Relaxed structures: I41/amd Sn(110) on P-6m2 NbN(10-11)

7 cells of Sn(110) on 8 of NbN(10-11), with [1-10] along [11-2-3]; the film is strained by −0.1% and −1.4% in the plane and +0.7% along its normal. The learned potential PET-MAD placed the film on the substrate, for up to three pairs of terminations. DFT then relaxed up to 6 Å on each side of the interface, with the rest of the substrate held and the rest of the film rigid, and the same atoms of each slab alone.

The interface (N56Nb56Sn42), relaxed in r2SCAN+rVV10:
154
Lattice="-2.9481 7.6866 0 -8.8442 -7.6866 0 0 0 38.4" pbc="T T F"
N -8.844 -4.803 6.962
N -5.896 -4.803 6.962
N -10.318 -0.96 6.962
N -7.37 -0.96 6.962
N -4.422 -0.96 6.962
N -1.474 -0.96 6.962
N -5.896 2.883 6.962
N -2.948 2.883 6.962
Nb -7.363 -6.281 7.208
Nb -8.837 -2.438 7.208
Nb -5.889 -2.438 7.208
Nb -2.941 -2.438 7.208
Nb -7.363 1.405 7.208
Nb -4.415 1.405 7.208
Nb -1.467 1.405 7.208
Nb -2.941 5.249 7.208
N -8.843 -6.84 8.787
N -10.317 -2.997 8.787
N -7.369 -2.997 8.787
N -4.421 -2.997 8.787
N -8.843 0.846 8.787
N -5.895 0.846 8.787
N -2.947 0.846 8.787
N -4.421 4.689 8.787
Nb -8.842 -4.648 9.084
Nb -5.894 -4.648 9.084
Nb -10.316 -0.805 9.084
Nb -7.368 -0.805 9.084
Nb -4.42 -0.805 9.084
Nb -1.472 -0.805 9.084
Nb -5.894 3.038 9.084
Nb -2.946 3.038 9.084
N -7.37 -5.149 10.699
N -8.844 -1.306 10.699
N -5.896 -1.306 10.699
N -2.948 -1.306 10.699
N -7.37 2.537 10.699
N -4.422 2.537 10.699
N -1.474 2.537 10.699
N -2.948 6.381 10.699
Nb -8.843 -6.783 11.012
Nb -10.317 -2.94 11.012
Nb -7.369 -2.94 11.012
Nb -4.421 -2.94 11.012
Nb -8.843 0.903 11.012
Nb -5.895 0.904 11.012
Nb -2.947 0.904 11.012
Nb -4.421 4.747 11.012
N -8.844 -3.449 12.602
N -5.896 -3.449 12.602
N -10.318 0.394 12.602
N -7.37 0.394 12.602
N -4.422 0.394 12.602
N -1.474 0.394 12.602
N -5.896 4.238 12.602
N -2.948 4.238 12.602
Nb -7.37 -5.088 12.92
Nb -8.844 -1.245 12.92
Nb -5.896 -1.245 12.92
Nb -2.948 -1.245 12.92
Nb -7.37 2.599 12.92
Nb -4.422 2.599 12.92
Nb -1.474 2.599 12.92
Nb -2.948 6.442 12.92
N -8.844 -5.594 14.511
N -10.32 -1.75 14.512
N -7.372 -1.751 14.511
N -4.422 -1.751 14.511
N -8.846 2.094 14.509
N -5.897 2.092 14.509
N -2.947 2.092 14.511
N -4.422 5.934 14.513
Nb -8.845 -3.391 14.827
Nb -5.898 -3.39 14.825
Nb -4.423 0.449 14.825
Nb -10.321 0.455 14.826
Nb -7.372 0.452 14.824
Nb -1.473 0.45 14.827
Nb -5.898 4.294 14.825
Nb -2.948 4.294 14.826
N -7.373 -3.883 16.431
N -8.852 -0.033 16.429
N -5.902 -0.045 16.423
N -2.944 -0.046 16.43
N -7.376 3.8 16.421
N -4.421 3.796 16.435
N -1.472 3.807 16.428
N -2.949 7.65 16.43
Nb -10.321 -1.692 16.747
Nb -7.374 -1.691 16.744
Nb -4.425 -1.695 16.745
Nb -5.902 2.142 16.738
Nb -2.943 2.144 16.741
Nb -8.85 2.16 16.746
Nb -8.838 -5.53 16.751
Nb -4.421 5.991 16.753
N -8.854 -2.154 18.223
N -5.901 -2.175 18.209
N -2.947 -2.188 18.216
N -7.374 1.675 18.232
N -4.425 1.656 18.199
N -1.471 1.673 18.236
N -2.949 5.511 18.245
N -7.37 -5.978 18.251
Nb -8.845 0.034 18.634
Nb -4.433 3.824 18.64
Nb -1.504 3.854 18.645
Nb -8.85 -7.66 18.652
Nb -7.364 -3.814 18.683
Nb -5.913 0.007 18.668
Nb -2.963 0.015 18.659
Nb -7.344 3.852 18.656
Sn -7.487 -1.357 20.81
Sn -4.466 -1.315 20.871
Sn -5.946 2.296 20.887
Sn -1.466 -0.91 21.043
Sn -2.942 2.655 20.99
Sn -8.93 -4.097 21.235
Sn -10.304 -0.173 21.215
Sn -5.577 -4.046 21.305
Sn -4.694 4.366 22.863
Sn -10.576 -2.423 23.12
Sn -7.275 -5.631 23.173
Sn -1.621 1.076 23.184
Sn -4.53 -0.029 23.446
Sn -7.436 -1.19 23.66
Sn -5.086 2.22 25.232
Sn -8.078 -3.562 25.309
Sn -2.199 -1.274 25.276
Sn -11.014 -0.213 25.322
Sn -7.949 1.149 25.299
Sn -2.128 3.118 25.349
Sn -5.146 -2.35 25.373
Sn -9.312 -6.027 27.358
Sn -6.364 -4.929 27.358
Sn -9.312 -1.634 27.358
Sn -6.364 -0.536 27.358
Sn -3.416 0.562 27.358
Sn -6.364 3.856 27.358
Sn -3.416 4.954 27.358
Sn -9.31 -3.829 29.501
Sn -6.362 -2.731 29.501
Sn -3.413 -1.633 29.501
Sn -9.31 0.563 29.501
Sn -6.362 1.661 29.501
Sn -3.413 2.76 29.501
Sn -3.414 7.152 29.501
Sn -7.86 -5.497 31.492
Sn -10.808 -2.203 31.492
Sn -7.86 -1.105 31.492
Sn -4.912 -0.007 31.492
Sn -1.964 1.091 31.492
Sn -7.86 3.288 31.492
Sn -4.912 4.386 31.492

The strained slab of I41/amd Sn(110) alone (Sn42), relaxed in r2SCAN+rVV10:
42
Lattice="-2.9481 7.6866 0 -8.8442 -7.6866 0 0 0 24" pbc="T T F"
Sn -9.748 -4.31 6.798
Sn -6.8 -3.212 6.798
Sn -3.852 -2.114 6.798
Sn -9.748 0.082 6.798
Sn -6.8 1.18 6.798
Sn -3.852 2.279 6.798
Sn -3.852 6.671 6.798
Sn -7.756 -5.561 8.736
Sn -10.704 -2.267 8.736
Sn -7.756 -1.168 8.736
Sn -4.808 -0.07 8.736
Sn -1.86 1.028 8.736
Sn -7.756 3.224 8.736
Sn -4.808 4.322 8.736
Sn -8.082 -3.485 10.997
Sn -5.134 -2.387 10.997
Sn -2.186 -1.289 10.997
Sn -11.031 -0.191 10.997
Sn -8.082 0.907 10.997
Sn -5.134 2.005 10.997
Sn -2.186 3.103 10.997
Sn -9.259 -6.006 13.017
Sn -6.311 -4.908 13.017
Sn -9.259 -1.614 13.017
Sn -6.311 -0.516 13.017
Sn -3.363 0.582 13.017
Sn -6.311 3.877 13.017
Sn -3.363 4.975 13.017
Sn -9.256 -3.808 15.159
Sn -6.308 -2.71 15.159
Sn -3.36 -1.612 15.159
Sn -9.256 0.584 15.159
Sn -6.308 1.682 15.159
Sn -3.36 2.78 15.159
Sn -3.36 7.173 15.159
Sn -7.806 -5.476 17.151
Sn -10.755 -2.182 17.151
Sn -7.806 -1.084 17.151
Sn -4.859 0.014 17.151
Sn -1.91 1.112 17.151
Sn -7.806 3.308 17.151
Sn -4.859 4.406 17.151
